Relaxed structures: Fm-3m LaSe(100) on I-42d SiO2(001)

5 cells of LaSe(100) on 4 of SiO2(001), with [031] along [100]; the film is strained by +1.6% and +1.6% in the plane and −0.3% along its normal. The learned potential PET-MAD placed the film on the substrate, for up to three pairs of terminations. DFT then relaxed up to 6 Å on each side of the interface, with the rest of the substrate held and the rest of the film rigid, and the same atoms of each slab alone.

The interface (20 La, 80 O, 20 Se and 40 Si atoms), relaxed in r2SCAN+rVV10:
160
Lattice="9.7713 0 0 0 9.7713 0 0 0 43.2" pbc="T T F"
O 2.179 3.161 7.206
O 7.065 3.161 7.206
O 2.179 8.046 7.206
O 7.065 8.046 7.206
Si 2.685 4.274 8.093
Si 7.571 4.274 8.093
Si 2.685 9.159 8.093
Si 7.571 9.159 8.093
O 4.204 4.529 8.508
O 9.089 4.529 8.508
O 4.204 9.415 8.508
O 9.089 9.415 8.508
O 1.787 0.417 8.953
O 6.672 0.417 8.953
O 1.787 5.303 8.953
O 6.672 5.303 8.953
Si 0.332 0.199 9.632
Si 5.218 0.199 9.632
Si 0.332 5.085 9.632
Si 5.218 5.085 9.632
O 4.628 1.563 10.247
O 9.514 1.563 10.247
O 4.628 6.449 10.247
O 9.514 6.449 10.247
O 0.553 3.999 10.807
O 5.438 3.999 10.807
O 0.553 8.884 10.807
O 5.438 8.884 10.807
Si 0.057 2.606 11.44
Si 4.943 2.606 11.44
Si 0.057 7.492 11.44
Si 4.943 7.492 11.44
O 3.629 2.931 12.308
O 8.515 2.931 12.308
O 3.629 7.817 12.308
O 8.515 7.817 12.308
O 1.199 1.95 12.371
O 6.085 1.95 12.371
O 1.199 6.835 12.371
O 6.085 6.835 12.371
Si 2.443 2.443 13.274
Si 7.329 2.443 13.274
Si 2.443 7.329 13.274
Si 7.329 7.329 13.274
O 2.97 1.221 14.186
O 7.856 1.221 14.186
O 1.916 3.664 14.186
O 6.801 3.664 14.186
O 2.97 6.107 14.186
O 7.856 6.107 14.186
O 1.916 8.55 14.186
O 6.801 8.55 14.186
Si 2.443 0 15.098
Si 7.329 0 15.098
Si 2.443 4.886 15.098
Si 7.329 4.886 15.098
O 1.221 0.527 16.011
O 6.107 0.527 16.011
O 3.664 4.359 16.011
O 8.55 4.359 16.011
O 1.221 5.413 16.011
O 6.107 5.413 16.011
O 3.664 9.244 16.011
O 8.55 9.244 16.011
Si 0 0 16.923
Si 4.886 0 16.923
Si 0 4.886 16.923
Si 4.886 4.886 16.923
O 4.359 1.221 17.835
O 9.244 1.221 17.835
O 0.527 3.664 17.835
O 5.413 3.664 17.835
O 4.359 6.107 17.835
O 9.244 6.107 17.835
O 0.527 8.55 17.835
O 5.413 8.55 17.835
Si 0 2.443 18.747
Si 4.886 2.443 18.747
Si 0 7.329 18.747
Si 4.886 7.329 18.747
O 8.542 2.992 19.637
O 6.145 6.773 19.578
O 1.175 2.014 19.741
O 6.114 2.014 19.7
O 3.654 2.84 19.713
O 1.237 6.83 19.651
O 3.687 7.793 19.701
O 8.584 7.8 19.721
Si 7.239 7.464 20.535
Si 2.491 2.219 20.645
Si 7.334 2.561 20.605
Si 2.528 7.094 20.574
O 6.671 8.832 21.131
O 2.997 5.654 21.168
O 2.776 0.762 21.257
O 6.932 3.852 21.491
O 7.755 1.396 21.627
O 7.498 6.407 21.727
O 2.253 8.028 21.84
O 2.31 3.232 21.903
Si 6.968 0.146 22.298
Si 2.278 4.781 22.323
Si 2.19 9.544 22.399
Si 7.01 5.09 22.496
O 0.733 5.213 22.485
O 0.641 0.019 22.789
O 5.542 0.597 22.888
O 5.585 5.2 23.239
O 7.9 9.323 23.471
O 9.562 7.376 23.592
O 8.136 4.986 23.702
Si 9.602 5.792 23.693
O 3.112 9.692 23.714
O 3.035 5.059 23.777
Si 9.463 9.02 23.939
Si 4.709 9.685 24.148
Si 4.521 4.534 24.242
O 5.241 8.131 24.316
O 4.53 2.968 24.432
O 0.39 5.256 25.109
La 6.052 8.274 26.312
La 4.233 1.963 26.414
La 8.377 4.281 26.441
Se 5.079 5.237 26.436
La 1.969 6.04 26.585
La 0.26 0.223 26.793
Se 7.223 1.395 26.808
Se 1.358 2.995 26.88
Se 3.047 8.882 26.933
Se 8.854 7.223 26.995
Se 8.019 4.13 29.627
Se 4.136 2.177 29.679
Se 2.19 6.079 29.685
Se 6.073 8.034 29.688
Se 0.211 0.212 29.819
La 7.061 1.213 29.834
La 1.184 3.175 29.852
La 5.1 5.103 29.852
La 9.012 7.023 29.884
La 3.158 9.009 29.875
La 0.218 0.214 32.847
Se 7.055 1.193 32.807
La 4.126 2.169 32.847
Se 1.192 3.147 32.807
La 8.035 4.123 32.847
Se 5.101 5.101 32.807
La 2.172 6.077 32.847
Se 9.009 7.056 32.807
La 6.081 8.031 32.847
Se 3.147 9.01 32.807
La 7.057 1.193 35.693
La 1.194 3.147 35.693
La 5.102 5.101 35.693
La 9.011 7.055 35.693
La 3.148 9.01 35.693
Se 0.218 0.217 35.974
Se 4.127 2.171 35.974
Se 8.035 4.125 35.974
Se 2.173 6.08 35.974
Se 6.081 8.034 35.974

The strained slab of Fm-3m LaSe(100) alone (20 La and 20 Se atoms), relaxed in r2SCAN+rVV10:
40
Lattice="9.7713 0 0 0 9.7713 0 0 0 22.4" pbc="T T F"
Se 7.005 1.178 6.501
Se 1.143 3.133 6.5
Se 5.051 5.087 6.501
Se 8.96 7.041 6.501
Se 3.098 8.995 6.501
La 0.167 0.202 6.797
La 4.074 2.156 6.797
La 7.983 4.109 6.797
La 2.12 6.064 6.797
La 6.029 8.019 6.797
La 7.006 1.177 9.631
La 1.143 3.131 9.63
La 5.051 5.085 9.632
La 8.96 7.04 9.632
La 3.096 8.995 9.631
Se 0.165 0.2 9.717
Se 4.075 2.154 9.717
Se 7.983 4.109 9.716
Se 2.12 6.063 9.716
Se 6.028 8.017 9.716
La 0.166 0.198 12.723
Se 7.003 1.176 12.683
La 4.074 2.152 12.723
Se 1.141 3.131 12.683
La 7.983 4.106 12.723
Se 5.049 5.085 12.683
La 2.12 6.06 12.723
Se 8.958 7.039 12.683
La 6.029 8.015 12.723
Se 3.095 8.993 12.683
La 7.005 1.176 15.569
La 1.142 3.13 15.569
La 5.05 5.085 15.569
La 8.959 7.039 15.569
La 3.096 8.993 15.569
Se 0.167 0.2 15.849
Se 4.075 2.155 15.849
Se 7.984 4.109 15.849
Se 2.121 6.063 15.849
Se 6.029 8.017 15.849
